Relaxed structures: P21212 Pd7Se4(100) on Fm-3m Cu(100)

2 cells of Pd7Se4(100) on 17 of Cu(100), with [001] along [03-5]; the film is strained by +1.1% and −2.1% in the plane and +1.2% along its normal. The learned potential PET-MAD placed the film on the substrate, for up to three pairs of terminations. DFT then relaxed up to 6 Å on each side of the interface, with the rest of the substrate held and the rest of the film rigid, and the same atoms of each slab alone.

The interface (119 Cu, 56 Pd and 32 Se atoms), relaxed in r2SCAN+rVV10:
207
Lattice="2.5239 10.0957 0 -10.0957 2.5239 0 0 0 38.4" pbc="T T F"
Cu -7.572 2.523 6.548
Cu -5.048 2.523 6.548
Cu -2.524 2.523 6.548
Cu 0 2.523 6.548
Cu -7.572 5.047 6.548
Cu -5.048 5.047 6.548
Cu -2.524 5.047 6.548
Cu 0 5.047 6.548
Cu -7.572 7.571 6.548
Cu -5.048 7.571 6.548
Cu -2.524 7.571 6.548
Cu 0 7.571 6.548
Cu -7.572 10.095 6.548
Cu -5.048 10.095 6.548
Cu -2.524 10.095 6.548
Cu 0 10.095 6.548
Cu 2.524 10.094 6.548
Cu -3.787 1.261 8.266
Cu -1.263 1.261 8.266
Cu -8.834 3.785 8.266
Cu -6.311 3.785 8.266
Cu -3.787 3.785 8.266
Cu -1.263 3.785 8.266
Cu -8.834 6.308 8.266
Cu -6.311 6.308 8.266
Cu -3.787 6.308 8.266
Cu -1.263 6.308 8.266
Cu 1.261 6.308 8.266
Cu -6.311 8.832 8.266
Cu -3.787 8.832 8.266
Cu -1.263 8.832 8.266
Cu 1.261 8.832 8.266
Cu -6.311 11.356 8.266
Cu -3.787 11.356 8.266
Cu 0.001 0.001 10.044
Cu -7.571 2.525 10.044
Cu -5.047 2.525 10.044
Cu -2.523 2.525 10.044
Cu 0.001 2.525 10.044
Cu -7.571 5.049 10.044
Cu -5.047 5.049 10.044
Cu -2.523 5.049 10.044
Cu 0.001 5.049 10.044
Cu -7.571 7.573 10.044
Cu -5.047 7.573 10.044
Cu -2.523 7.573 10.044
Cu 0.001 7.573 10.044
Cu -7.571 10.097 10.044
Cu -5.047 10.097 10.044
Cu -2.523 10.097 10.044
Cu 0.001 10.097 10.044
Cu -3.786 1.262 11.798
Cu -1.262 1.262 11.798
Cu -8.834 3.786 11.798
Cu -6.31 3.786 11.798
Cu -3.786 3.786 11.798
Cu -1.262 3.786 11.798
Cu -8.834 6.31 11.798
Cu -6.31 6.31 11.798
Cu -3.786 6.31 11.798
Cu -1.262 6.31 11.798
Cu 1.262 6.31 11.798
Cu -6.31 8.834 11.798
Cu -3.786 8.834 11.798
Cu -1.262 8.834 11.798
Cu 1.262 8.834 11.798
Cu -6.31 11.358 11.798
Cu -3.786 11.358 11.798
Cu -10.09 2.53 13.596
Cu -7.562 2.53 13.588
Cu -5.048 2.503 13.578
Cu -2.528 2.506 13.583
Cu 0.001 2.526 13.571
Cu -5.054 5.038 13.566
Cu -2.531 5.028 13.589
Cu -7.572 5.072 13.575
Cu -0.007 5.061 13.571
Cu -7.58 7.603 13.6
Cu -5.062 7.587 13.581
Cu -2.528 7.565 13.587
Cu -0.003 7.58 13.575
Cu -7.573 10.108 13.592
Cu -5.051 10.104 13.597
Cu -2.523 10.085 13.594
Cu 0 10.092 13.582
Cu -3.829 6.279 15.327
Cu -8.875 6.364 15.346
Cu -3.772 1.214 15.4
Cu -1.256 1.271 15.369
Cu -3.812 3.71 15.358
Cu -8.8 3.83 15.353
Cu -6.283 3.805 15.369
Cu -1.259 3.76 15.366
Cu -6.309 6.34 15.358
Cu -1.266 6.29 15.352
Cu 1.214 6.378 15.393
Cu -3.801 8.829 15.375
Cu -1.251 8.813 15.386
Cu 1.249 8.847 15.387
Cu -6.322 8.873 15.42
Cu -6.303 11.374 15.381
Cu -3.763 11.36 15.39
Cu -2.601 4.961 17
Cu -0.006 0.111 17.09
Cu -7.485 2.61 17.093
Cu 0.062 2.586 17.136
Cu -7.534 5.157 17.085
Cu -5.019 7.522 17.142
Cu -2.548 7.485 17.052
Cu -7.693 7.66 17.069
Cu -5.001 2.452 17.208
Cu -2.496 2.457 17.167
Cu -5.054 5.012 17.164
Cu -0.117 5.085 17.198
Cu -2.502 10.023 17.16
Cu 0.055 10.049 17.192
Cu -4.979 10.106 17.181
Cu -7.661 10.173 17.201
Cu -0.115 7.582 17.251
Pd -6.299 8.758 18.934
Se -6.466 11.686 18.887
Pd -3.73 3.757 19.034
Pd -1.804 6.051 19.032
Pd -1.09 1.417 19.069
Pd -8.477 3.981 19.102
Pd -3.472 8.592 19.082
Pd -1.242 10.969 19.141
Pd 1.048 6.374 19.168
Se -7.588 6.616 19.204
Pd -3.877 11.512 19.176
Pd -5.051 6.23 19.524
Se 0.143 8.783 19.804
Se -1.205 3.769 19.965
Se -6.033 3.868 20.09
Se -4.985 9.636 20.763
Pd -7.422 10.598 20.849
Pd -8.762 5.738 21.105
Pd -1.652 7.724 21.09
Pd -2.835 2.467 21.267
Pd -0.13 5.449 21.46
Se -3.472 6.167 21.47
Pd 1.205 10.29 21.508
Se -2.189 11.116 21.514
Pd -5.841 2.976 22.41
Se -8.379 9.156 22.539
Se -9.685 4.101 22.562
Pd -4.562 8.075 22.565
Pd -7.243 7.078 22.929
Pd -6.028 12.116 22.885
Pd -3.501 4.352 23.168
Pd -2.209 9.38 23.212
Se -6.339 4.987 23.711
Pd -1.693 2.093 23.8
Se -1.056 4.642 23.757
Pd -0.43 7.155 23.769
Se 0.224 9.658 23.788
Se -5.114 10.094 23.841
Pd -9.152 5.666 24.382
Pd -7.89 10.714 24.382
Pd -4.594 6.375 24.669
Pd -3.332 11.423 24.669
Se -3.894 2.692 24.995
Se -2.632 7.74 24.995
Pd -7.628 3.452 25.107
Pd -6.366 8.5 25.107
Pd -1.678 5.709 25.976
Pd -0.416 10.757 25.976
Se -8.143 7.133 26.061
Se -6.881 12.181 26.061
Pd -0.38 1.666 26.428
Pd 0.882 6.714 26.428
Pd -4.05 4.428 26.691
Pd -2.788 9.476 26.691
Se -1.384 3.674 27.249
Se -0.122 8.722 27.249
Se -6.521 4.135 27.29
Pd -5.877 6.639 27.282
Se -5.259 9.182 27.29
Pd -4.615 11.687 27.282
Pd -8.553 5.548 27.892
Pd -7.291 10.596 27.892
Pd -3.097 2.288 28.19
Pd -1.835 7.336 28.19
Pd -0.064 5.16 28.58
Se -3.788 6.021 28.606
Pd 1.198 10.208 28.58
Se -2.526 11.069 28.606
Se -9.535 3.937 29.448
Se -8.273 8.985 29.448
Pd -5.926 3.167 29.515
Pd -4.664 8.215 29.515
Pd -7.054 6.987 29.894
Pd -5.792 12.035 29.894
Pd -3.5 4.135 30.221
Pd -2.238 9.183 30.221
Pd -1.682 1.913 30.695
Pd -0.42 6.961 30.695
Se -0.994 4.496 30.811
Se 0.268 9.544 30.811
Pd -9.057 5.671 31.038
Pd -7.795 10.719 31.038
Se -6.587 4.936 31.114
Se -5.325 9.984 31.114
Pd -4.545 6.306 31.381
Pd -3.283 11.354 31.381
Se -3.776 2.441 31.91
Se -2.514 7.489 31.91

The strained slab of P21212 Pd7Se4(100) alone (56 Pd and 32 Se atoms), relaxed in r2SCAN+rVV10:
88
Lattice="2.5239 10.0957 0 -10.0957 2.5239 0 0 0 26.88" pbc="T T F"
Pd -7.986 4.088 6.734
Pd -6.724 9.136 6.734
Se -7.93 6.91 6.975
Se -6.668 11.958 6.975
Pd -1.786 5.672 7.506
Pd -0.524 10.72 7.506
Pd -0.425 1.357 7.586
Pd 0.837 6.405 7.586
Pd -4.157 4.502 8.089
Pd -2.895 9.55 8.089
Se -1.171 3.558 8.359
Se 0.091 8.606 8.359
Se -6.521 4.176 8.633
Pd -5.956 6.766 8.552
Se -5.259 9.224 8.633
Pd -4.694 11.814 8.552
Pd -8.676 5.639 8.99
Pd -7.414 10.687 8.99
Pd -2.992 2.448 9.468
Pd -1.73 7.496 9.468
Se -3.666 6.125 9.777
Se -2.404 11.173 9.777
Pd -0.057 5.264 9.86
Pd 1.205 10.312 9.86
Pd -5.97 3.05 10.782
Se -9.625 4.18 10.768
Pd -4.708 8.098 10.782
Se -8.363 9.228 10.768
Pd -7.32 7.09 11.117
Pd -6.058 12.138 11.117
Pd -3.575 4.331 11.44
Pd -2.313 9.379 11.44
Pd -1.692 2.113 12.042
Pd -0.43 7.161 12.042
Se -1.082 4.62 12.06
Se -6.373 5.076 12.062
Se 0.18 9.668 12.06
Se -5.111 10.124 12.062
Pd -9.15 5.702 12.65
Pd -7.888 10.75 12.65
Pd -4.592 6.412 12.937
Pd -3.33 11.459 12.937
Se -3.892 2.728 13.263
Se -2.63 7.776 13.263
Pd -7.625 3.488 13.375
Pd -6.364 8.536 13.375
Pd -1.676 5.745 14.244
Pd -0.414 10.793 14.244
Se -8.141 7.169 14.329
Se -6.879 12.217 14.329
Pd -0.378 1.702 14.696
Pd 0.884 6.75 14.696
Pd -4.048 4.464 14.959
Pd -2.786 9.512 14.959
Se -1.382 3.71 15.517
Se -0.12 8.758 15.517
Se -6.519 4.171 15.558
Pd -5.875 6.675 15.55
Se -5.257 9.219 15.558
Pd -4.613 11.723 15.55
Pd -8.551 5.584 16.16
Pd -7.289 10.632 16.16
Pd -3.095 2.324 16.458
Pd -1.833 7.372 16.458
Pd -0.062 5.196 16.848
Pd 1.2 10.244 16.848
Se -3.786 6.057 16.874
Se -2.524 11.105 16.874
Se -9.533 3.973 17.716
Se -8.271 9.021 17.716
Pd -5.923 3.203 17.782
Pd -4.661 8.251 17.782
Pd -7.052 7.023 18.161
Pd -5.79 12.071 18.161
Pd -3.498 4.171 18.489
Pd -2.236 9.219 18.489
Pd -1.68 1.949 18.962
Pd -0.418 6.997 18.962
Se -0.992 4.533 19.079
Se 0.27 9.58 19.079
Pd -9.055 5.707 19.306
Pd -7.793 10.755 19.306
Se -6.585 4.973 19.382
Se -5.323 10.02 19.382
Pd -4.543 6.342 19.649
Pd -3.281 11.39 19.649
Se -3.774 2.477 20.177
Se -2.512 7.525 20.177

The interface (119 Cu, 56 Pd and 32 Se atoms), relaxed in r2SCAN+rVV10:
207
Lattice="2.5239 10.0957 0 -10.0957 2.5239 0 0 0 38.4" pbc="T T F"
Cu -7.572 2.523 6.659
Cu -5.048 2.523 6.659
Cu -2.524 2.523 6.659
Cu 0 2.523 6.659
Cu -7.572 5.047 6.659
Cu -5.048 5.047 6.659
Cu -2.524 5.047 6.659
Cu 0 5.047 6.659
Cu -7.572 7.571 6.659
Cu -5.048 7.571 6.659
Cu -2.524 7.571 6.659
Cu 0 7.571 6.659
Cu -7.572 10.095 6.659
Cu -5.048 10.095 6.659
Cu -2.524 10.095 6.659
Cu 0 10.095 6.659
Cu 2.524 10.094 6.659
Cu -3.787 1.261 8.377
Cu -1.263 1.261 8.377
Cu -8.834 3.785 8.377
Cu -6.311 3.785 8.377
Cu -3.787 3.785 8.377
Cu -1.263 3.785 8.377
Cu -8.834 6.308 8.377
Cu -6.311 6.308 8.377
Cu -3.787 6.308 8.377
Cu -1.263 6.308 8.377
Cu 1.261 6.308 8.377
Cu -6.311 8.832 8.377
Cu -3.787 8.832 8.377
Cu -1.263 8.832 8.377
Cu 1.261 8.832 8.377
Cu -6.311 11.356 8.377
Cu -3.787 11.356 8.377
Cu 0.001 0.001 10.155
Cu -7.571 2.525 10.155
Cu -5.047 2.525 10.155
Cu -2.523 2.525 10.155
Cu 0.001 2.525 10.155
Cu -7.571 5.049 10.155
Cu -5.047 5.049 10.155
Cu -2.523 5.049 10.155
Cu 0.001 5.049 10.155
Cu -7.571 7.573 10.155
Cu -5.047 7.573 10.155
Cu -2.523 7.573 10.155
Cu 0.001 7.573 10.155
Cu -7.571 10.097 10.155
Cu -5.047 10.097 10.155
Cu -2.523 10.097 10.155
Cu 0.001 10.097 10.155
Cu -3.786 1.262 11.908
Cu -1.262 1.262 11.908
Cu -8.834 3.786 11.908
Cu -6.31 3.786 11.908
Cu -3.786 3.786 11.908
Cu -1.262 3.786 11.908
Cu -8.834 6.31 11.908
Cu -6.31 6.31 11.908
Cu -3.786 6.31 11.908
Cu -1.262 6.31 11.908
Cu 1.262 6.31 11.908
Cu -6.31 8.834 11.908
Cu -3.786 8.834 11.908
Cu -1.262 8.834 11.908
Cu 1.262 8.834 11.908
Cu -6.31 11.358 11.908
Cu -3.786 11.358 11.908
Cu -7.589 2.523 13.689
Cu -5.049 2.52 13.671
Cu -2.517 2.522 13.672
Cu -0.009 2.52 13.687
Cu -2.533 5.044 13.717
Cu -0.022 5.044 13.692
Cu -7.588 5.061 13.705
Cu -5.064 5.058 13.7
Cu -7.585 7.581 13.7
Cu -5.056 7.586 13.691
Cu -2.511 7.564 13.687
Cu 0.016 7.564 13.678
Cu -7.556 10.098 13.711
Cu -5.037 10.098 13.706
Cu -2.505 10.084 13.721
Cu 0.012 10.091 13.697
Cu -7.569 12.612 13.699
Cu -3.73 1.29 15.464
Cu -1.254 1.274 15.506
Cu -3.823 3.736 15.458
Cu -1.283 3.739 15.505
Cu -8.872 3.78 15.481
Cu -6.34 3.775 15.452
Cu -8.909 6.326 15.489
Cu -1.253 6.307 15.511
Cu 1.231 6.312 15.488
Cu -6.348 6.357 15.491
Cu -3.808 6.353 15.458
Cu -6.288 8.839 15.502
Cu -3.761 8.802 15.498
Cu -1.196 8.762 15.489
Cu 1.296 8.834 15.492
Cu -6.278 11.365 15.536
Cu -3.77 11.393 15.463
Cu -2.621 4.982 17.086
Cu -5.119 5.073 17.104
Cu -2.453 10.107 17.05
Cu -7.677 5.04 17.156
Cu -7.665 7.583 17.228
Cu -7.554 10.058 17.208
Cu 0.109 10.057 17.227
Cu -7.521 2.544 17.27
Cu -5.034 2.534 17.328
Cu -10.082 2.56 17.305
Cu -0.059 2.554 17.342
Cu -0.056 5.058 17.332
Cu -5.011 7.626 17.346
Cu -4.929 10.092 17.261
Cu -2.566 2.525 17.442
Cu -2.481 7.53 17.37
Cu 0.077 7.559 17.366
Pd -6.433 6.196 18.935
Pd -6.319 11.247 18.968
Se -1.211 10.661 19.078
Pd -8.706 3.92 19.231
Se -2.318 5.66 19.232
Pd -3.271 9.243 19.226
Pd -4.308 4.206 19.29
Pd -7.621 8.807 19.51
Se -6.381 2.866 19.61
Se -0.796 2.578 19.679
Se 0.383 7.606 19.801
Pd 1.208 10.06 19.76
Pd -0.064 5.037 19.984
Se -5.147 8.001 19.989
Pd -3.353 2.21 20.795
Pd -2.135 7.395 20.846
Pd -6.969 4.812 21.114
Pd -5.782 9.989 21.226
Pd -3.306 11.132 21.249
Pd -4.491 6.046 21.347
Se -8.029 6.999 21.299
Se -6.822 12.203 21.263
Pd 0.201 3.234 22.173
Pd 1.477 8.338 22.157
Se -3.523 4.029 22.371
Se -2.311 9.187 22.417
Pd -1.556 5.383 22.687
Pd -0.305 10.44 22.726
Pd -8.447 3.557 22.997
Pd -7.197 8.548 23.017
Se -6.381 2.103 23.539
Se 0.206 6.774 23.527
Se -1.066 1.717 23.557
Pd -5.703 4.606 23.621
Se -5.106 7.125 23.57
Pd -4.453 9.661 23.635
Pd -3.906 2.431 24.182
Pd -2.644 7.479 24.182
Pd 1.04 4.707 24.47
Pd 2.302 9.755 24.47
Se -7.974 5.102 24.788
Se -6.712 10.15 24.788
Pd -1.521 3.666 24.908
Pd -0.259 8.713 24.908
Pd -6.18 6.447 25.767
Pd -4.918 11.494 25.767
Se -2.457 5.709 25.861
Se -1.195 10.757 25.861
Pd -4.395 4.352 26.223
Pd -3.133 9.4 26.223
Pd -8.925 3.64 26.492
Pd -7.663 8.687 26.492
Se -6.238 3.063 27.048
Se -4.976 8.111 27.048
Se -0.832 2.559 27.11
Pd -0.214 5.092 27.072
Se 0.43 7.607 27.11
Pd 1.048 10.14 27.072
Pd -3.322 2.279 27.648
Pd -2.06 7.327 27.648
Pd -7.088 5.09 28.01
Pd -5.825 10.138 28.01
Pd -4.487 6.171 28.374
Se -8.178 7.179 28.413
Pd -3.225 11.218 28.374
Se -6.916 12.227 28.413
Pd 0.137 3.151 29.346
Se -3.5 4.102 29.255
Pd 1.399 8.199 29.346
Se -2.238 9.15 29.255
Pd -1.535 5.415 29.543
Pd -0.273 10.463 29.543
Pd -8.323 3.6 30.081
Pd -7.061 8.648 30.081
Pd -5.673 4.73 30.512
Pd -4.411 9.778 30.512
Se -6.242 2.118 30.609
Se -4.98 7.166 30.609
Se -1.264 1.706 30.892
Se -0.002 6.754 30.892
Pd -3.817 2.424 30.98
Pd -2.555 7.472 30.98
Pd -8.911 7.165 31.359
Pd -7.649 12.213 31.359
Pd -1.425 3.938 31.731
Pd -0.163 8.986 31.731
Se -7.717 5.146 31.825
Se -6.455 10.193 31.825

The strained slab of P21212 Pd7Se4(100) alone (56 Pd and 32 Se atoms), relaxed in r2SCAN+rVV10:
88
Lattice="2.5239 10.0957 0 -10.0957 2.5239 0 0 0 26.88" pbc="T T F"
Se -2.249 5.552 6.908
Se -0.987 10.6 6.908
Pd -6.245 6.244 7.025
Pd -4.983 11.292 7.025
Pd -4.261 4.319 7.358
Pd -2.999 9.367 7.358
Pd -8.966 3.498 7.719
Pd -7.704 8.546 7.72
Se -6.225 2.974 7.938
Se -4.963 8.022 7.938
Se -0.82 2.454 8.183
Se 0.442 7.502 8.183
Pd -0.311 4.934 8.283
Pd 0.95 9.982 8.283
Pd -3.368 2.155 8.665
Pd -2.106 7.203 8.665
Pd -7.074 4.882 9.137
Pd -5.812 9.929 9.137
Pd -4.486 6.05 9.408
Pd -3.224 11.098 9.408
Se -8.151 6.983 9.488
Se -6.889 12.03 9.488
Pd 0.094 3.14 10.416
Se -3.593 3.933 10.378
Pd 1.356 8.188 10.416
Se -2.331 8.981 10.378
Pd -1.681 5.322 10.775
Pd -0.419 10.37 10.775
Pd -8.43 3.485 11.087
Pd -7.168 8.533 11.087
Se -6.364 2.038 11.638
Se -5.102 7.086 11.638
Se -1.201 1.612 11.729
Pd -5.718 4.562 11.655
Se 0.061 6.66 11.729
Pd -4.456 9.609 11.655
Pd -3.906 2.387 12.282
Pd -2.644 7.435 12.282
Pd 1.039 4.664 12.57
Pd 2.301 9.712 12.57
Se -7.975 5.058 12.888
Se -6.713 10.106 12.888
Pd -1.522 3.622 13.008
Pd -0.26 8.67 13.008
Pd -6.18 6.403 13.867
Pd -4.918 11.451 13.867
Se -2.457 5.666 13.961
Se -1.195 10.714 13.961
Pd -4.395 4.309 14.323
Pd -3.133 9.357 14.323
Pd -8.925 3.596 14.592
Pd -7.663 8.644 14.592
Se -6.239 3.02 15.148
Se -4.977 8.068 15.148
Se -0.832 2.515 15.21
Pd -0.214 5.049 15.172
Se 0.43 7.563 15.21
Pd 1.048 10.097 15.172
Pd -3.323 2.236 15.748
Pd -2.061 7.284 15.748
Pd -7.088 5.047 16.11
Pd -5.826 10.095 16.11
Pd -4.487 6.127 16.474
Se -8.178 7.136 16.513
Pd -3.225 11.175 16.474
Se -6.916 12.184 16.513
Pd 0.137 3.108 17.446
Se -3.501 4.059 17.355
Pd 1.399 8.155 17.446
Se -2.238 9.106 17.355
Pd -1.536 5.372 17.643
Pd -0.274 10.42 17.643
Pd -8.324 3.557 18.181
Pd -7.062 8.605 18.181
Pd -5.673 4.686 18.613
Pd -4.411 9.734 18.613
Se -6.242 2.074 18.709
Se -4.98 7.122 18.709
Se -1.264 1.663 18.992
Se -0.002 6.711 18.992
Pd -3.817 2.381 19.08
Pd -2.555 7.429 19.08
Pd -8.911 7.122 19.459
Pd -7.649 12.17 19.459
Pd -1.425 3.895 19.831
Pd -0.163 8.943 19.831
Se -7.717 5.102 19.925
Se -6.455 10.15 19.925

The interface (119 Cu, 56 Pd and 32 Se atoms), relaxed in r2SCAN+rVV10:
207
Lattice="2.5239 10.0957 0 -10.0957 2.5239 0 0 0 40.32" pbc="T T F"
Cu -7.572 2.523 7.439
Cu -5.048 2.523 7.439
Cu -2.524 2.523 7.439
Cu 0 2.523 7.439
Cu -7.572 5.047 7.439
Cu -5.048 5.047 7.439
Cu -2.524 5.047 7.439
Cu 0 5.047 7.439
Cu -7.572 7.571 7.439
Cu -5.048 7.571 7.439
Cu -2.524 7.571 7.439
Cu 0 7.571 7.439
Cu -7.572 10.095 7.439
Cu -5.048 10.095 7.439
Cu -2.524 10.095 7.439
Cu 0 10.095 7.439
Cu 2.524 10.094 7.439
Cu -3.787 1.261 9.157
Cu -1.263 1.261 9.157
Cu -8.834 3.785 9.157
Cu -6.311 3.785 9.157
Cu -3.787 3.785 9.157
Cu -1.263 3.785 9.157
Cu -8.834 6.308 9.157
Cu -6.311 6.308 9.157
Cu -3.787 6.308 9.157
Cu -1.263 6.308 9.157
Cu 1.261 6.308 9.157
Cu -6.311 8.832 9.157
Cu -3.787 8.832 9.157
Cu -1.263 8.832 9.157
Cu 1.261 8.832 9.157
Cu -6.311 11.356 9.157
Cu -3.787 11.356 9.157
Cu 0.001 0.001 10.935
Cu -7.571 2.525 10.935
Cu -5.047 2.525 10.935
Cu -2.523 2.525 10.935
Cu 0.001 2.525 10.935
Cu -7.571 5.049 10.935
Cu -5.047 5.049 10.935
Cu -2.523 5.049 10.935
Cu 0.001 5.049 10.935
Cu -7.571 7.573 10.935
Cu -5.047 7.573 10.935
Cu -2.523 7.573 10.935
Cu 0.001 7.573 10.935
Cu -7.571 10.097 10.935
Cu -5.047 10.097 10.935
Cu -2.523 10.097 10.935
Cu 0.001 10.097 10.935
Cu -3.786 1.262 12.689
Cu -1.262 1.262 12.689
Cu -8.834 3.786 12.689
Cu -6.31 3.786 12.689
Cu -3.786 3.786 12.689
Cu -1.262 3.786 12.689
Cu -8.834 6.31 12.689
Cu -6.31 6.31 12.689
Cu -3.786 6.31 12.689
Cu -1.262 6.31 12.689
Cu 1.262 6.31 12.689
Cu -6.31 8.834 12.689
Cu -3.786 8.834 12.689
Cu -1.262 8.834 12.689
Cu 1.262 8.834 12.689
Cu -6.31 11.358 12.689
Cu -3.786 11.358 12.689
Cu -10.09 2.531 14.472
Cu -7.554 2.524 14.479
Cu -5.056 2.531 14.494
Cu -2.548 2.527 14.472
Cu -0.004 2.52 14.488
Cu -7.554 5.041 14.468
Cu -5.055 5.047 14.494
Cu -0.002 5.046 14.469
Cu -2.543 5.051 14.469
Cu -7.55 7.564 14.467
Cu -5.037 7.568 14.482
Cu -2.529 7.585 14.468
Cu -0.007 7.564 14.484
Cu -7.563 10.086 14.459
Cu -5.029 10.099 14.476
Cu -2.529 10.118 14.489
Cu -0.02 10.09 14.459
Cu -1.325 1.245 16.236
Cu -8.79 3.78 16.247
Cu -1.303 3.803 16.23
Cu -8.793 6.316 16.227
Cu 1.293 6.278 16.246
Cu 1.273 8.824 16.202
Cu -6.286 11.347 16.238
Cu -3.807 1.267 16.306
Cu -6.32 3.799 16.344
Cu -3.811 3.783 16.297
Cu -6.301 6.291 16.299
Cu -3.772 6.323 16.285
Cu -1.291 6.302 16.255
Cu -6.288 8.835 16.254
Cu -1.292 8.85 16.275
Cu -3.764 8.854 16.286
Cu -3.785 11.399 16.327
Cu 0.012 2.509 17.811
Cu 0.02 7.51 17.87
Cu 2.497 10.07 17.922
Cu 0.016 5.035 18.04
Cu -2.53 5.073 18.048
Cu -7.519 7.599 18.02
Cu -5.026 7.627 18.015
Cu -7.517 10.097 18.031
Cu -5.046 10.076 18.031
Cu -2.613 2.475 18.099
Cu -7.605 2.615 18.111
Cu -5.041 5.046 18.067
Cu -2.534 7.601 18.139
Cu -2.54 10.112 18.091
Cu 0.018 10.071 18.059
Cu -5.093 2.584 18.178
Cu -7.603 5.079 18.211
Se -1.088 3.516 19.709
Pd 1.301 6.371 19.902
Se 0.09 8.545 19.949
Pd 0.19 1.362 20.02
Pd -3.949 11.345 19.98
Se -6.463 11.663 20.047
Pd -3.613 4.092 20.229
Pd -5.166 6.401 20.193
Se -3.998 1.569 20.28
Se -7.651 6.708 20.261
Se -2.715 6.609 20.381
Pd -2.214 9.136 20.525
Pd -7.578 3.289 21.406
Pd -0.624 5.182 21.392
Pd -6.318 8.456 21.421
Pd 0.705 10.326 21.415
Se -5.646 4.612 21.861
Pd -9.095 5.564 21.924
Se -4.359 9.743 21.858
Pd -7.873 10.62 21.868
Pd -4.463 2.705 22.663
Pd -3.303 7.758 22.729
Se 0.44 6.721 22.917
Se -0.795 1.724 22.961
Pd -0.708 8.808 23.227
Pd -1.952 3.779 23.286
Pd -5.635 6.475 23.465
Pd -4.325 11.554 23.469
Pd -8.721 3.653 24.093
Se -2.882 5.818 24.081
Se -8.077 6.202 24.11
Pd -7.473 8.716 24.081
Se -1.6 10.857 24.057
Se -6.814 11.239 24.072
Pd -0.025 5.148 24.725
Pd 1.23 10.184 24.707
Pd -4.586 4.402 24.983
Pd -3.324 9.45 24.983
Se -6.543 3.032 25.301
Se -5.281 8.08 25.301
Pd -2.817 2.278 25.421
Pd -1.555 7.325 25.421
Pd -7.493 5.063 26.28
Pd -6.231 10.111 26.28
Se -1.03 3.64 26.375
Se 0.232 8.688 26.375
Pd 0.042 1.531 26.736
Pd 1.304 6.579 26.736
Pd -5.13 6.342 27.005
Pd -3.868 11.39 27.005
Se -3.902 1.614 27.617
Pd -3.255 4.15 27.614
Se -2.64 6.662 27.617
Se -7.892 7.05 27.61
Pd -1.993 9.198 27.614
Se -6.63 12.098 27.61
Pd -0.587 5.255 28.217
Pd 0.675 10.303 28.217
Pd -7.392 3.376 28.533
Pd -6.13 8.424 28.533
Se -5.443 4.742 28.848
Se -4.181 9.79 28.848
Pd -9.214 5.488 28.933
Pd -7.952 10.536 28.933
Pd -4.554 2.628 29.769
Pd -3.292 7.676 29.769
Se -0.949 1.692 29.97
Se 0.313 6.74 29.97
Pd -2.016 3.874 30.135
Pd -0.754 8.922 30.135
Pd -5.584 6.436 30.64
Pd -4.322 11.484 30.64
Se -8.099 6.115 31.061
Se -6.837 11.163 31.061
Pd -8.722 3.663 31.151
Pd -7.46 8.711 31.151
Se -3.152 5.63 31.305
Se -1.89 10.678 31.305
Pd 0.045 4.911 31.531
Pd 1.306 9.959 31.531
Pd -2.721 2.082 31.991
Pd -1.459 7.13 31.991
Pd -4.745 3.947 32.084
Pd -3.483 8.995 32.084
Se -6.888 2.873 32.71
Se -5.626 7.921 32.71
Pd -6.785 5.441 32.967
Pd -5.523 10.489 32.967

The strained slab of P21212 Pd7Se4(100) alone (56 Pd and 32 Se atoms), relaxed in r2SCAN+rVV10:
88
Lattice="2.5239 10.0957 0 -10.0957 2.5239 0 0 0 26.88" pbc="T T F"
Se -1.201 3.478 6.699
Se 0.062 8.526 6.699
Pd 0.016 1.439 7.146
Pd 1.278 6.486 7.147
Pd -5.106 6.328 7.496
Se -7.678 6.825 7.466
Pd -3.844 11.376 7.496
Se -6.416 11.874 7.468
Se -3.942 1.52 7.857
Pd -3.278 3.966 7.935
Se -2.68 6.568 7.857
Pd -2.015 9.014 7.935
Pd -0.604 5.097 8.383
Pd 0.658 10.145 8.383
Pd -7.53 3.358 8.666
Pd -6.269 8.406 8.666
Pd -9.105 5.53 9.035
Pd -7.843 10.579 9.036
Se -5.553 4.613 9.115
Se -4.291 9.661 9.115
Se -0.828 1.598 10.026
Se 0.434 6.645 10.026
Pd -4.478 2.615 10.053
Pd -3.216 7.663 10.053
Pd -1.889 3.709 10.438
Pd -0.627 8.757 10.437
Pd -5.626 6.477 10.691
Pd -4.364 11.525 10.691
Pd -8.767 3.652 11.284
Se -8.113 6.175 11.264
Pd -7.505 8.7 11.284
Se -6.851 11.223 11.264
Se -2.808 5.708 11.368
Se -1.545 10.755 11.368
Pd -0.028 5.132 11.921
Pd 1.234 10.18 11.921
Pd -4.599 4.395 12.204
Pd -3.337 9.443 12.204
Se -6.556 3.025 12.522
Se -5.294 8.073 12.522
Pd -2.83 2.271 12.642
Pd -1.568 7.319 12.642
Pd -7.506 5.056 13.501
Pd -6.244 10.104 13.501
Se -1.042 3.634 13.595
Se 0.22 8.681 13.595
Pd 0.029 1.525 13.957
Pd 1.291 6.572 13.957
Pd -5.143 6.336 14.226
Pd -3.881 11.383 14.226
Se -3.915 1.607 14.838
Pd -3.268 4.143 14.835
Se -2.653 6.655 14.838
Se -7.905 7.044 14.831
Pd -2.006 9.191 14.835
Se -6.643 12.092 14.831
Pd -0.6 5.249 15.437
Pd 0.662 10.297 15.437
Pd -7.405 3.369 15.754
Pd -6.143 8.417 15.754
Se -5.455 4.736 16.069
Se -4.194 9.783 16.069
Pd -9.227 5.482 16.154
Pd -7.965 10.529 16.154
Pd -4.567 2.621 16.99
Pd -3.305 7.669 16.99
Se -0.961 1.686 17.191
Se 0.301 6.734 17.191
Pd -2.028 3.868 17.356
Pd -0.766 8.915 17.356
Pd -5.597 6.43 17.861
Pd -4.335 11.478 17.861
Se -8.111 6.108 18.281
Se -6.849 11.156 18.281
Pd -8.735 3.656 18.372
Pd -7.473 8.704 18.372
Se -3.165 5.624 18.526
Se -1.903 10.672 18.526
Pd 0.032 4.904 18.752
Pd 1.294 9.952 18.752
Pd -2.733 2.075 19.212
Pd -1.471 7.123 19.212
Pd -4.758 3.94 19.305
Pd -3.496 8.988 19.305
Se -6.901 2.866 19.931
Se -5.639 7.914 19.931
Pd -6.798 5.434 20.188
Pd -5.536 10.482 20.188
